Relaxed structures: Fm-3m MgS(100) on P-4m2 AlInP2(100) [zincblende (110)]

10 cells of MgS(100) on 6 of AlInP2(100), with [021] along [001]; the film is strained by +3.6% and −1.8% in the plane and −0.3% along its normal. The learned potential PET-MAD placed the film on the substrate, for up to three pairs of terminations. DFT then relaxed up to 6 Å on each side of the interface, with the rest of the substrate held and the rest of the film rigid, and the same atoms of each slab alone.

The interface (30 Al, 30 In, 70 Mg, 60 P and 70 S atoms), relaxed in r2SCAN+rVV10:
260
Lattice="0 11.3759 0 -11.9988 0 0 0 0 50.4" pbc="T T F"
P -10.004 3.938 6.958
P -6.004 3.938 6.958
P -2.005 3.938 6.958
P -10.004 9.625 6.958
P -6.004 9.625 6.958
P -2.005 9.625 6.958
In -8.005 5.266 7.541
In -4.005 5.266 7.541
In -0.006 5.266 7.541
In -8.005 10.954 7.541
In -4.005 10.954 7.541
In -0.006 10.954 7.541
Al -9.998 2.82 9.047
Al -5.999 2.82 9.047
Al -1.999 2.82 9.047
Al -9.998 8.508 9.047
Al -5.999 8.508 9.047
Al -1.999 8.508 9.047
P -8 1.528 9.096
P -4 1.528 9.096
P 0 1.528 9.096
P -8 7.216 9.096
P -4 7.216 9.096
P 0 7.216 9.096
P -9.998 4.105 11.089
P -5.998 4.105 11.089
P -1.999 4.105 11.089
In -11.997 5.67 11.137
In -7.997 5.67 11.137
In -3.997 5.67 11.137
P -9.998 9.793 11.089
P -5.998 9.793 11.089
P -1.999 9.793 11.089
In -11.997 11.358 11.137
In -7.997 11.358 11.137
In -3.997 11.358 11.137
P -7.999 1.55 13.104
P -4 1.55 13.104
P 0 1.55 13.104
Al -9.999 2.844 13.104
Al -5.999 2.844 13.104
Al -2 2.844 13.104
P -7.999 7.238 13.104
P -4 7.238 13.104
P 0 7.238 13.104
Al -9.999 8.532 13.104
Al -5.999 8.532 13.104
Al -2 8.532 13.104
In -7.999 0 15.104
In -4 0 15.104
In 0 0 15.104
P -9.999 4.138 15.104
P -5.999 4.138 15.104
P -2 4.138 15.104
In -7.999 5.688 15.104
In -4 5.688 15.104
In 0 5.688 15.104
P -9.999 9.826 15.104
P -5.999 9.826 15.104
P -2 9.826 15.104
P -7.999 1.55 17.104
P -4 1.55 17.104
P 0 1.55 17.104
Al -9.999 2.844 17.104
Al -5.999 2.844 17.104
Al -2 2.844 17.104
P -7.999 7.238 17.104
P -4 7.238 17.104
P 0 7.238 17.104
Al -9.999 8.532 17.104
Al -5.999 8.532 17.104
Al -2 8.532 17.104
In -7.999 0 19.104
In -4 0 19.104
In 0 0 19.104
P -9.999 4.138 19.104
P -5.999 4.138 19.104
P -2 4.138 19.104
In -7.999 5.688 19.104
In -4 5.688 19.104
In 0 5.688 19.104
P -9.999 9.826 19.104
P -5.999 9.826 19.104
P -2 9.826 19.104
Al -2.029 8.474 21.033
P -11.966 1.574 21.102
P -7.971 1.58 21.087
P -3.959 1.567 21.092
Al -9.975 2.867 21.112
Al -5.959 2.855 21.091
Al -1.978 2.877 21.142
P -8.03 7.195 21.134
P -4.046 7.199 21.147
P -0.023 7.203 21.11
Al -10.014 8.513 21.116
Al -6.041 8.511 21.095
P -1.932 9.882 22.913
P -6.023 9.901 23.01
In -3.996 11.338 23.045
In -11.944 0.008 23.095
In -8.07 0.043 23.09
P -9.984 4.117 23.145
P -5.987 4.129 23.12
In -11.971 5.642 23.127
P -9.966 9.802 23.133
P -2.039 4.134 23.198
In -7.969 5.683 23.197
In -3.97 5.741 23.255
Al -1.675 8.279 24.549
Al -6.283 2.38 24.659
Al -9.669 8.356 25.028
Al -5.735 8.633 24.967
P -4.281 1.315 25.142
P -0.308 1.377 25.13
Al -2.307 2.627 25.061
Al -10.43 2.763 25.062
P -11.706 7.164 25.121
P -7.614 7.229 25.141
P -8.338 1.421 25.235
P -3.693 7.408 25.201
S -11.098 3.885 27.044
S -5.855 9.673 27.149
S -2.696 3.163 27.34
S -9.557 8.755 27.404
Mg -8.099 11.119 27.4
Mg -10.665 6.322 27.541
Mg -4.426 0.529 27.598
Mg -0.604 1.715 27.691
Mg -7.013 7.344 27.718
Mg -3.321 8.483 27.804
S -2.117 10.767 27.817
S -6.659 1.842 28.046
Mg -9.075 2.831 28.033
S -8.115 5.156 27.996
Mg -2.347 5.441 27.978
Mg -11.778 9.786 28.03
S -10.386 0.591 28.074
S -4.655 6.273 28.098
S -0.975 7.433 28.089
Mg -5.891 4.173 28.17
S -4.426 0.602 30.372
S -0.874 1.798 30.392
S -10.519 6.306 30.397
S -6.976 7.518 30.425
S -8.018 10.822 30.444
Mg -2.106 10.847 30.384
Mg -10.427 0.606 30.515
Mg -6.828 1.719 30.52
S -2.057 5.103 30.494
Mg -8.159 5.215 30.481
Mg -4.559 6.33 30.548
Mg -0.905 7.43 30.533
Mg -9.303 8.607 30.529
S -3.393 8.602 30.478
S -11.674 9.709 30.543
S -9.3 2.912 30.552
Mg -3.226 2.859 30.564
Mg -11.658 4.029 30.594
S -5.608 3.996 30.603
Mg -5.715 9.729 30.588
S -10.486 0.619 33.087
Mg -4.486 0.619 33.087
S -6.886 1.756 33.087
Mg -0.886 1.756 33.087
Mg -9.286 2.894 33.087
S -3.286 2.894 33.087
S -11.685 4.031 33.087
Mg -5.686 4.031 33.087
S -8.086 5.169 33.087
Mg -2.086 5.169 33.087
Mg -10.486 6.307 33.087
S -4.486 6.307 33.087
Mg -6.886 7.444 33.087
S -0.886 7.444 33.087
S -9.286 8.582 33.087
Mg -3.286 8.582 33.087
Mg -11.685 9.719 33.087
S -5.686 9.719 33.087
Mg -8.086 10.857 33.087
S -2.086 10.857 33.087
Mg -10.486 0.619 35.67
S -4.486 0.619 35.67
Mg -6.886 1.756 35.67
S -0.886 1.756 35.67
S -9.286 2.894 35.67
Mg -3.286 2.894 35.67
Mg -11.685 4.031 35.67
S -5.686 4.031 35.67
Mg -8.086 5.169 35.67
S -2.086 5.169 35.67
S -10.486 6.307 35.67
Mg -4.486 6.307 35.67
S -6.886 7.444 35.67
Mg -0.886 7.444 35.67
Mg -9.286 8.582 35.67
S -3.286 8.582 35.67
S -11.685 9.719 35.67
Mg -5.686 9.719 35.67
S -8.086 10.857 35.67
Mg -2.086 10.857 35.67
S -10.486 0.619 38.252
Mg -4.486 0.619 38.252
S -6.886 1.756 38.252
Mg -0.886 1.756 38.252
Mg -9.286 2.894 38.252
S -3.286 2.894 38.252
S -11.685 4.031 38.252
Mg -5.686 4.031 38.252
S -8.086 5.169 38.252
Mg -2.086 5.169 38.252
Mg -10.486 6.307 38.252
S -4.486 6.307 38.252
Mg -6.886 7.444 38.252
S -0.886 7.444 38.252
S -9.286 8.582 38.252
Mg -3.286 8.582 38.252
Mg -11.685 9.719 38.252
S -5.686 9.719 38.252
Mg -8.086 10.857 38.252
S -2.086 10.857 38.252
S -4.486 0.616 40.804
S -0.887 1.753 40.804
S -9.286 2.891 40.804
S -5.686 4.028 40.804
S -2.087 5.166 40.804
S -10.486 6.303 40.804
S -6.886 7.441 40.804
S -3.286 8.579 40.804
S -11.686 9.716 40.804
S -8.086 10.854 40.804
Mg -10.483 0.616 40.88
Mg -6.883 1.754 40.88
Mg -3.284 2.891 40.88
Mg -11.683 4.029 40.88
Mg -8.083 5.166 40.88
Mg -4.484 6.304 40.88
Mg -0.884 7.442 40.88
Mg -9.283 8.579 40.88
Mg -5.684 9.717 40.88
Mg -2.084 10.854 40.88
Mg -4.487 0.617 43.299
Mg -0.887 1.754 43.299
Mg -9.286 2.892 43.299
Mg -5.687 4.029 43.299
Mg -2.087 5.167 43.299
Mg -10.486 6.305 43.299
Mg -6.886 7.442 43.299
Mg -3.287 8.58 43.299
Mg -11.686 9.717 43.299
Mg -8.086 10.855 43.299
S -10.485 0.614 43.481
S -6.886 1.752 43.481
S -3.286 2.889 43.481
S -11.685 4.027 43.481
S -8.086 5.165 43.481
S -4.486 6.302 43.481
S -0.886 7.44 43.481
S -9.286 8.577 43.481
S -5.686 9.715 43.481
S -2.086 10.853 43.481

The strained slab of Fm-3m MgS(100) alone (70 Mg and 70 S atoms), relaxed in r2SCAN+rVV10:
140
Lattice="0 11.3759 0 -11.9988 0 0 0 0 28.8" pbc="T T F"
S -10.483 0.623 6.578
S -6.884 1.761 6.578
S -3.284 2.898 6.578
S -11.683 4.036 6.578
S -8.083 5.174 6.578
S -4.484 6.311 6.578
S -0.884 7.449 6.578
S -9.283 8.586 6.578
S -5.684 9.724 6.578
S -2.084 10.862 6.578
Mg -4.484 0.624 6.763
Mg -0.885 1.761 6.763
Mg -9.284 2.899 6.763
Mg -5.685 4.037 6.763
Mg -2.085 5.174 6.763
Mg -10.485 6.312 6.763
Mg -6.885 7.449 6.763
Mg -3.285 8.587 6.763
Mg -11.684 9.724 6.763
Mg -8.085 10.862 6.763
Mg -10.483 0.624 9.191
Mg -6.884 1.762 9.191
Mg -3.284 2.899 9.191
Mg -11.683 4.037 9.191
Mg -8.083 5.174 9.191
Mg -4.484 6.312 9.191
Mg -0.884 7.449 9.191
Mg -9.283 8.587 9.191
Mg -5.684 9.725 9.191
Mg -2.084 10.862 9.191
S -4.484 0.624 9.255
S -0.884 1.762 9.255
S -9.283 2.899 9.255
S -5.684 4.037 9.255
S -2.084 5.174 9.255
S -10.483 6.312 9.255
S -6.883 7.449 9.255
S -3.284 8.587 9.255
S -11.683 9.725 9.255
S -8.083 10.862 9.255
S -10.483 0.625 11.818
Mg -4.484 0.625 11.818
S -6.884 1.763 11.818
Mg -0.884 1.763 11.818
Mg -9.283 2.901 11.818
S -3.284 2.901 11.818
S -11.683 4.038 11.818
Mg -5.684 4.038 11.818
S -8.083 5.176 11.818
Mg -2.084 5.176 11.818
Mg -10.483 6.313 11.818
S -4.484 6.313 11.818
Mg -6.884 7.451 11.818
S -0.884 7.451 11.818
S -9.283 8.588 11.818
Mg -3.284 8.588 11.818
Mg -11.683 9.726 11.818
S -5.684 9.726 11.818
Mg -8.083 10.864 11.818
S -2.084 10.864 11.818
Mg -10.483 0.625 14.401
S -4.484 0.625 14.401
Mg -6.884 1.763 14.401
S -0.884 1.763 14.401
S -9.283 2.901 14.401
Mg -3.284 2.901 14.401
Mg -11.683 4.038 14.401
S -5.684 4.038 14.401
Mg -8.083 5.176 14.401
S -2.084 5.176 14.401
S -10.483 6.313 14.401
Mg -4.484 6.313 14.401
S -6.884 7.451 14.401
Mg -0.884 7.451 14.401
Mg -9.283 8.588 14.401
S -3.284 8.588 14.401
S -11.683 9.726 14.401
Mg -5.684 9.726 14.401
S -8.083 10.864 14.401
Mg -2.084 10.864 14.401
S -10.483 0.625 16.983
Mg -4.484 0.625 16.983
S -6.884 1.763 16.983
Mg -0.884 1.763 16.983
Mg -9.283 2.901 16.983
S -3.284 2.901 16.983
S -11.683 4.038 16.983
Mg -5.684 4.038 16.983
S -8.083 5.176 16.983
Mg -2.084 5.176 16.983
Mg -10.483 6.313 16.983
S -4.484 6.313 16.983
Mg -6.884 7.451 16.983
S -0.884 7.451 16.983
S -9.283 8.588 16.983
Mg -3.284 8.588 16.983
Mg -11.683 9.726 16.983
S -5.684 9.726 16.983
Mg -8.083 10.864 16.983
S -2.084 10.864 16.983
S -4.484 0.622 19.535
S -0.884 1.76 19.535
S -9.283 2.897 19.535
S -5.684 4.035 19.535
S -2.084 5.173 19.535
S -10.483 6.31 19.535
S -6.884 7.448 19.535
S -3.284 8.585 19.535
S -11.683 9.723 19.535
S -8.084 10.861 19.535
Mg -10.481 0.623 19.611
Mg -6.881 1.76 19.611
Mg -3.282 2.898 19.611
Mg -11.681 4.035 19.611
Mg -8.081 5.173 19.611
Mg -4.481 6.311 19.611
Mg -0.882 7.448 19.611
Mg -9.281 8.586 19.611
Mg -5.681 9.723 19.611
Mg -2.082 10.861 19.611
Mg -4.484 0.623 22.03
Mg -0.885 1.761 22.03
Mg -9.284 2.899 22.03
Mg -5.684 4.036 22.03
Mg -2.084 5.174 22.03
Mg -10.484 6.311 22.03
Mg -6.884 7.449 22.03
Mg -3.284 8.587 22.03
Mg -11.684 9.724 22.03
Mg -8.084 10.862 22.03
S -10.483 0.621 22.212
S -6.883 1.759 22.212
S -3.284 2.896 22.212
S -11.683 4.034 22.212
S -8.083 5.171 22.212
S -4.484 6.309 22.212
S -0.884 7.446 22.212
S -9.283 8.584 22.212
S -5.684 9.722 22.212
S -2.084 10.859 22.212

The interface (30 Al, 30 In, 70 Mg, 60 P and 70 S atoms), relaxed in r2SCAN+rVV10:
260
Lattice="0 11.3759 0 -11.9988 0 0 0 0 50.4" pbc="T T F"
P -8.002 1.447 6.893
P -4.002 1.447 6.893
P -0.003 1.447 6.893
P -8.002 7.135 6.893
P -4.002 7.135 6.893
P -0.003 7.135 6.893
Al -10.001 2.474 7.568
Al -6.002 2.474 7.568
Al -2.002 2.474 7.568
Al -10.001 8.162 7.568
Al -6.002 8.162 7.568
Al -2.002 8.162 7.568
In -11.997 0.021 9.018
In -7.998 0.021 9.018
In -3.998 0.021 9.018
In -11.997 5.709 9.018
In -7.998 5.709 9.018
In -3.998 5.709 9.018
P -9.999 4.163 9.186
P -5.999 4.163 9.186
P -2 4.163 9.186
P -9.999 9.851 9.186
P -5.999 9.851 9.186
P -2 9.851 9.186
P -7.998 1.526 11.105
P -3.999 1.526 11.105
P 0.001 1.526 11.105
P -7.998 7.214 11.105
P -3.999 7.214 11.105
P 0.001 7.214 11.105
Al -9.998 2.829 11.163
Al -5.998 2.829 11.163
Al -1.999 2.829 11.163
Al -9.998 8.517 11.163
Al -5.998 8.517 11.163
Al -1.999 8.517 11.163
In -7.999 0 13.134
In -4 0 13.134
In 0 0 13.134
P -9.999 4.138 13.134
P -5.999 4.138 13.134
P -2 4.138 13.134
In -7.999 5.688 13.134
In -4 5.688 13.134
In 0 5.688 13.134
P -9.999 9.826 13.134
P -5.999 9.826 13.134
P -2 9.826 13.134
P -7.999 1.55 15.134
P -4 1.55 15.134
P 0 1.55 15.134
Al -9.999 2.844 15.134
Al -5.999 2.844 15.134
Al -2 2.844 15.134
P -7.999 7.238 15.134
P -4 7.238 15.134
P 0 7.238 15.134
Al -9.999 8.532 15.134
Al -5.999 8.532 15.134
Al -2 8.532 15.134
In -7.999 0 17.134
In -4 0 17.134
In 0 0 17.134
P -9.999 4.138 17.134
P -5.999 4.138 17.134
P -2 4.138 17.134
In -7.999 5.688 17.134
In -4 5.688 17.134
In 0 5.688 17.134
P -9.999 9.826 17.134
P -5.999 9.826 17.134
P -2 9.826 17.134
P -7.999 1.55 19.134
P -4 1.55 19.134
P 0 1.55 19.134
Al -9.999 2.844 19.134
Al -5.999 2.844 19.134
Al -2 2.844 19.134
P -7.999 7.238 19.134
P -4 7.238 19.134
P 0 7.238 19.134
Al -9.999 8.532 19.134
Al -5.999 8.532 19.134
Al -2 8.532 19.134
P -9.968 4.162 21.099
P -5.958 4.164 21.11
P -1.981 4.163 21.126
In -11.961 5.702 21.129
P -10.031 9.803 21.144
P -6.029 9.817 21.11
P -2.022 9.796 21.134
In -8.04 11.351 21.122
In -4.021 11.361 21.128
In -7.959 5.719 21.166
In -3.968 5.733 21.178
In -0.041 11.369 21.154
P -4.033 1.548 23.143
P -8.056 1.598 23.057
P -0.103 1.58 23.144
Al -10.106 2.827 23.051
Al -6.06 2.827 23.068
Al -2.115 2.907 23.15
P -7.93 7.226 23.247
P -11.874 7.256 23.168
P -3.961 7.287 23.213
Al -1.879 8.519 23.151
Al -9.855 8.604 23.215
Al -5.933 8.614 23.162
In -0.262 5.354 24.727
In -8.256 5.273 24.844
In -3.695 11.035 24.778
In -7.7 0.06 24.999
In -4.341 5.55 25.011
In -11.709 11.268 24.985
P -10.279 3.879 25.137
P -6.207 3.916 25.117
P -1.654 9.694 25.147
P -2.297 4.069 25.198
P -5.786 9.805 25.157
P -9.664 9.885 25.157
S -7.866 1.265 27.443
S -5.193 6.03 27.643
S -11.584 0.345 27.65
Mg -10.209 2.668 27.7
Mg -6.502 3.661 27.747
Mg -0.786 9.32 27.82
S -4.204 2.466 27.949
S -8.843 4.907 27.943
S -1.78 7.031 27.904
Mg -9.126 10.353 27.87
Mg -2.885 4.729 27.963
S -10.311 8.142 28.038
Mg -4.289 8.308 28.043
S -3.151 10.551 28.031
Mg -5.494 0.213 28.097
Mg -1.867 1.461 28.113
S -0.531 3.686 28.103
Mg -11.45 5.956 28.217
Mg -7.934 7.195 28.182
S -6.714 9.328 28.158
S -10.145 2.503 30.441
S -6.6 3.652 30.434
Mg -4.237 2.536 30.512
Mg -8.963 4.788 30.53
Mg -5.37 5.925 30.541
Mg -1.827 7.086 30.493
S -0.649 9.392 30.503
S -9.098 10.534 30.5
Mg -11.43 0.268 30.552
S -5.5 0.282 30.598
Mg -7.85 1.39 30.598
S -1.799 1.387 30.601
Mg -0.585 3.663 30.584
S -3.033 4.802 30.551
S -7.773 7.045 30.633
Mg -10.284 8.243 30.554
S -4.215 8.202 30.575
Mg -6.658 9.353 30.609
Mg -3.034 10.491 30.562
S -11.394 5.931 30.659
S -11.423 0.255 33.144
Mg -5.423 0.255 33.144
S -7.823 1.392 33.144
Mg -1.824 1.392 33.144
Mg -10.223 2.53 33.144
S -4.223 2.53 33.144
Mg -6.623 3.667 33.144
S -0.624 3.667 33.144
S -9.023 4.805 33.144
Mg -3.023 4.805 33.144
Mg -11.423 5.943 33.144
S -5.423 5.943 33.144
Mg -7.823 7.08 33.144
S -1.824 7.08 33.144
S -10.223 8.218 33.144
Mg -4.223 8.218 33.144
S -6.623 9.355 33.144
Mg -0.624 9.355 33.144
Mg -9.023 10.493 33.144
S -3.023 10.493 33.144
Mg -11.423 0.255 35.727
S -5.423 0.255 35.727
Mg -7.823 1.392 35.727
S -1.824 1.392 35.727
S -10.223 2.53 35.727
Mg -4.223 2.53 35.727
S -6.623 3.667 35.727
Mg -0.624 3.667 35.727
Mg -9.023 4.805 35.727
S -3.023 4.805 35.727
S -11.423 5.943 35.727
Mg -5.423 5.943 35.727
S -7.823 7.08 35.727
Mg -1.824 7.08 35.727
Mg -10.223 8.218 35.727
S -4.223 8.218 35.727
Mg -6.623 9.355 35.727
S -0.624 9.355 35.727
S -9.023 10.493 35.727
Mg -3.023 10.493 35.727
S -11.423 0.255 38.309
Mg -5.423 0.255 38.309
S -7.823 1.392 38.309
Mg -1.824 1.392 38.309
Mg -10.223 2.53 38.309
S -4.223 2.53 38.309
Mg -6.623 3.667 38.309
S -0.624 3.667 38.309
S -9.023 4.805 38.309
Mg -3.023 4.805 38.309
Mg -11.423 5.943 38.309
S -5.423 5.943 38.309
Mg -7.823 7.08 38.309
S -1.824 7.08 38.309
S -10.223 8.218 38.309
Mg -4.223 8.218 38.309
S -6.623 9.355 38.309
Mg -0.624 9.355 38.309
Mg -9.023 10.493 38.309
S -3.023 10.493 38.309
Mg -11.42 0.252 40.937
S -5.423 0.252 40.861
Mg -7.821 1.39 40.937
S -1.824 1.389 40.861
S -10.223 2.527 40.861
Mg -4.221 2.527 40.937
S -6.623 3.664 40.861
Mg -0.621 3.665 40.937
Mg -9.021 4.802 40.937
S -3.024 4.802 40.861
S -11.423 5.939 40.861
Mg -5.421 5.94 40.937
S -7.823 7.077 40.861
Mg -1.821 7.078 40.937
Mg -10.22 8.215 40.937
S -4.223 8.215 40.861
Mg -6.621 9.353 40.937
S -0.624 9.352 40.861
S -9.023 10.49 40.861
Mg -3.021 10.49 40.937
Mg -5.424 0.253 43.356
Mg -1.824 1.39 43.356
Mg -10.223 2.528 43.356
Mg -6.624 3.666 43.356
Mg -3.024 4.803 43.356
Mg -11.423 5.941 43.356
Mg -7.824 7.078 43.356
Mg -4.224 8.216 43.356
Mg -0.624 9.354 43.356
Mg -9.023 10.491 43.356
S -11.422 0.25 43.538
S -7.823 1.388 43.538
S -4.223 2.525 43.538
S -0.624 3.663 43.538
S -9.023 4.801 43.538
S -5.423 5.938 43.538
S -1.823 7.076 43.538
S -10.223 8.213 43.538
S -6.623 9.351 43.538
S -3.023 10.489 43.538
